Relaxed structures from a DFT study of one impact of a neutral 15 eV Ar atom on fluorinated monoclinic HfO2(-111), with 18.3 F per nm²; incident along the normal, on a line that passes 1.14 Å from F 1.0 Å above the top and 1.30 Å from Hf 0.5 Å below the top

They can include metastable forms, forms that only their symmetry keeps from distorting, and reference structures, such as a clean host or a free molecule. Many lattices were held, and may come from another functional. Learned potentials proposed many of the starting structures, and made any amorphous part.

A slab (48 F, 36 Hf and 48 O atoms), relaxed in r2SCAN with the first 45 atoms held:
132
Lattice="11.8704 0 0 -4.9449 11.0328 0 0 0 24.8" pbc="T T F"
F 9.338 1.95 2.002
F 3.736 5.632 2
F -1.868 9.308 2
F 6.496 1.331 2.55
F 0.893 5.012 2.549
F 7.156 8.689 2.55
F 2.478 2.905 2.79
F 8.741 6.584 2.793
F 3.136 10.257 2.793
F -0.059 2.375 2.91
F 6.208 6.051 2.912
F 0.603 9.726 2.913
F 7.902 3.656 3.112
F 2.297 7.333 3.113
F -3.308 11.009 3.113
F 10.588 0.273 3.436
F 4.982 3.952 3.436
F -0.624 7.63 3.437
O 4.238 0.622 3.831
Hf 9.644 2.478 3.787
O -1.368 4.301 3.831
Hf 4.039 6.155 3.787
O 4.898 7.978 3.832
Hf -1.566 9.832 3.787
Hf 6.326 0.195 4.047
Hf 0.721 3.875 4.045
Hf 6.986 7.552 4.046
Hf 3.796 2.488 4.232
Hf -1.809 6.166 4.234
Hf 4.457 9.844 4.234
F 8.348 0.873 4.5
F 2.743 4.551 4.499
F -2.862 8.229 4.502
Hf 0.484 0.349 4.714
Hf 6.749 4.027 4.713
Hf 1.144 7.705 4.713
F 1.806 2.053 4.871
O 5.873 2.157 4.941
F 8.072 5.729 4.874
O 0.267 5.835 4.941
F 2.467 9.407 4.875
O 6.533 9.512 4.942
O -0.677 2.062 5.205
O 5.588 5.74 5.205
O -0.017 9.419 5.206
O 8.498 3.229 5.459
O 2.893 6.906 5.459
O -2.711 10.585 5.459
O 3.81 2.909 6.174
O -1.795 6.587 6.175
O 4.471 10.265 6.175
O 6.598 0.202 6.479
O 0.993 3.879 6.479
O 7.258 7.557 6.48
O 0.209 0.253 6.822
O 6.474 3.93 6.822
O 0.869 7.608 6.822
Hf 5.501 1.975 7.093
Hf -0.103 5.652 7.093
Hf 6.162 9.33 7.094
O 4.208 0.424 7.289
Hf -0.294 2.314 7.301
O -1.397 4.102 7.288
Hf 5.972 5.992 7.301
O 4.868 7.779 7.289
Hf 0.367 9.67 7.301
O 9.63 1.683 7.523
Hf 8.528 3.469 7.519
O 4.025 5.36 7.523
Hf 2.923 7.147 7.518
O -1.58 9.038 7.523
Hf -2.682 10.825 7.519
Hf 8.344 0.132 7.721
Hf 2.739 3.809 7.721
Hf -2.866 7.487 7.721
O 1.764 1.851 7.992
O 8.029 5.528 7.992
O 2.424 9.206 7.992
O 7.242 1.906 8.336
O 1.637 5.584 8.336
O -3.967 9.262 8.336
O 4.434 2.868 8.647
O -1.171 6.546 8.647
O 5.094 10.224 8.647
O -0.273 2.553 9.357
O 5.993 6.229 9.357
O 0.388 9.908 9.358
O 2.622 0.032 9.633
O 8.887 3.709 9.633
O 3.281 7.386 9.632
O 2.362 3.626 9.86
O -3.243 7.302 9.861
O 3.023 10.98 9.861
F 0.165 0.052 9.982
F 6.431 3.729 9.982
F 0.825 7.407 9.982
Hf 1.478 1.767 10.091
Hf 7.743 5.444 10.091
Hf 2.137 9.122 10.091
F 5.496 1.213 10.346
F -0.109 4.891 10.344
F 6.156 8.569 10.34
Hf 4.435 3.279 10.591
Hf -1.171 6.956 10.591
Hf 5.095 10.634 10.59
Hf 7.528 1.914 10.773
Hf 1.923 5.591 10.772
Hf -3.683 9.269 10.772
O 9.621 1.474 10.975
O 4.015 5.152 10.975
O -1.59 8.829 10.976
Hf -1.418 3.306 11.067
Hf 4.848 6.984 11.066
Hf -0.758 10.661 11.067
F 3.239 1.821 11.401
F -2.366 5.498 11.401
F 3.9 9.175 11.4
F 0.342 2.134 11.705
F 6.606 5.812 11.705
F 1.001 9.49 11.706
F 5.756 2.855 12.027
F 8.336 3.362 11.958
F 0.151 6.532 12.027
F 2.73 7.04 11.958
F 6.417 10.208 12.026
F -2.876 10.717 11.958
F 7.381 0.76 12.262
F 1.775 4.438 12.262
F 8.039 8.115 12.261
F 4.523 0.147 12.847
F -1.08 3.824 12.847
F 5.184 7.503 12.845

A slab after an impact (48 F, 36 Hf and 48 O atoms), relaxed in r2SCAN with the first 45 atoms held:
132
Lattice="11.8704 0 0 -4.9449 11.0328 0 0 0 24.8" pbc="T T F"
F 9.338 1.95 2.002
F 3.736 5.632 2
F -1.868 9.308 2
F 6.496 1.331 2.55
F 0.893 5.012 2.549
F 7.156 8.689 2.55
F 2.478 2.905 2.79
F 8.741 6.584 2.793
F 3.136 10.257 2.793
F -0.059 2.375 2.91
F 6.208 6.051 2.912
F 0.603 9.726 2.913
F 7.902 3.656 3.112
F 2.297 7.333 3.113
F -3.308 11.009 3.113
F 10.588 0.273 3.436
F 4.982 3.952 3.436
F -0.624 7.63 3.437
O 4.238 0.622 3.831
Hf 9.644 2.478 3.787
O -1.368 4.301 3.831
Hf 4.039 6.155 3.787
O 4.898 7.978 3.832
Hf -1.566 9.832 3.787
Hf 6.326 0.195 4.047
Hf 0.721 3.875 4.045
Hf 6.986 7.552 4.046
Hf 3.796 2.488 4.232
Hf -1.809 6.166 4.234
Hf 4.457 9.844 4.234
F 8.348 0.873 4.5
F 2.743 4.551 4.499
F -2.862 8.229 4.502
Hf 0.484 0.349 4.714
Hf 6.749 4.027 4.713
Hf 1.144 7.705 4.713
F 1.806 2.053 4.871
O 5.873 2.157 4.941
F 8.072 5.729 4.874
O 0.267 5.835 4.941
F 2.467 9.407 4.875
O 6.533 9.512 4.942
O -0.677 2.062 5.205
O 5.588 5.74 5.205
O -0.017 9.419 5.206
O 8.496 3.233 5.457
O 2.889 6.9 5.463
O -2.712 10.584 5.458
O 3.811 2.911 6.176
O -1.795 6.583 6.173
O 4.466 10.266 6.183
O 6.599 0.207 6.495
O 0.997 3.867 6.473
O 7.256 7.568 6.488
O 0.215 0.248 6.827
O 6.471 3.926 6.827
O 0.866 7.608 6.824
Hf 5.505 1.975 7.097
Hf -0.092 5.643 7.083
Hf 6.137 9.343 7.12
O 4.202 0.423 7.287
Hf -0.3 2.309 7.297
O -1.391 4.097 7.279
Hf 5.972 5.998 7.315
O 4.861 7.777 7.288
Hf 0.365 9.669 7.306
O 9.62 1.687 7.499
Hf 8.527 3.476 7.52
Hf 2.92 7.139 7.527
O -1.593 9.031 7.522
Hf -2.677 10.821 7.509
O 4.035 5.353 7.551
Hf 8.36 0.13 7.748
Hf 2.738 3.803 7.725
Hf -2.869 7.463 7.707
O 1.765 1.848 8.007
O 8.011 5.534 7.995
O 2.421 9.202 7.994
O 1.637 5.568 8.319
O 7.243 1.909 8.365
O -3.977 9.256 8.373
O -1.159 6.523 8.635
O 4.414 2.848 8.653
O 5.106 10.244 8.68
O -0.292 2.495 9.359
O 6.025 6.304 9.383
O 0.371 9.903 9.357
O 8.924 3.765 9.594
O 3.275 7.373 9.64
O -2.357 11.025 9.641
O 2.352 3.619 9.89
F 6.391 3.758 9.942
O -3.206 7.276 9.861
O 2.991 10.976 9.886
F 0.835 7.386 9.977
Hf 1.453 1.756 10.095
Hf 7.74 5.43 10.128
Hf 2.12 9.112 10.081
F 0.144 0.01 10.228
F 5.469 1.202 10.362
F -0.082 4.865 10.369
F 6.151 8.683 10.478
Hf 4.41 3.28 10.592
Hf -1.14 6.932 10.573
Hf -3.587 9.25 10.64
Hf 5.019 10.665 10.7
Hf 7.484 1.93 10.764
Hf 1.941 5.583 10.824
O 9.546 1.548 10.939
O 4.032 5.163 10.976
O -1.544 8.806 10.964
Hf -1.439 3.329 11.076
Hf 4.855 7.011 11.093
Hf -0.76 10.663 11.119
F 3.231 1.795 11.401
F -2.331 5.503 11.417
F 3.829 9.138 11.403
F 0.363 2.268 11.711
F 6.607 5.833 11.734
F 1 9.517 11.713
F 8.21 3.511 11.842
F 5.737 2.862 12.019
F 0.176 6.516 12.029
F 2.732 7.037 11.982
F -2.855 10.667 11.959
F 7.963 8.24 12.214
F 7.375 0.813 12.289
F 1.83 4.47 12.345
F 5.909 10.513 12.386
F 4.519 0.132 12.905
F -1.253 3.711 12.914
F 5.135 7.468 12.899
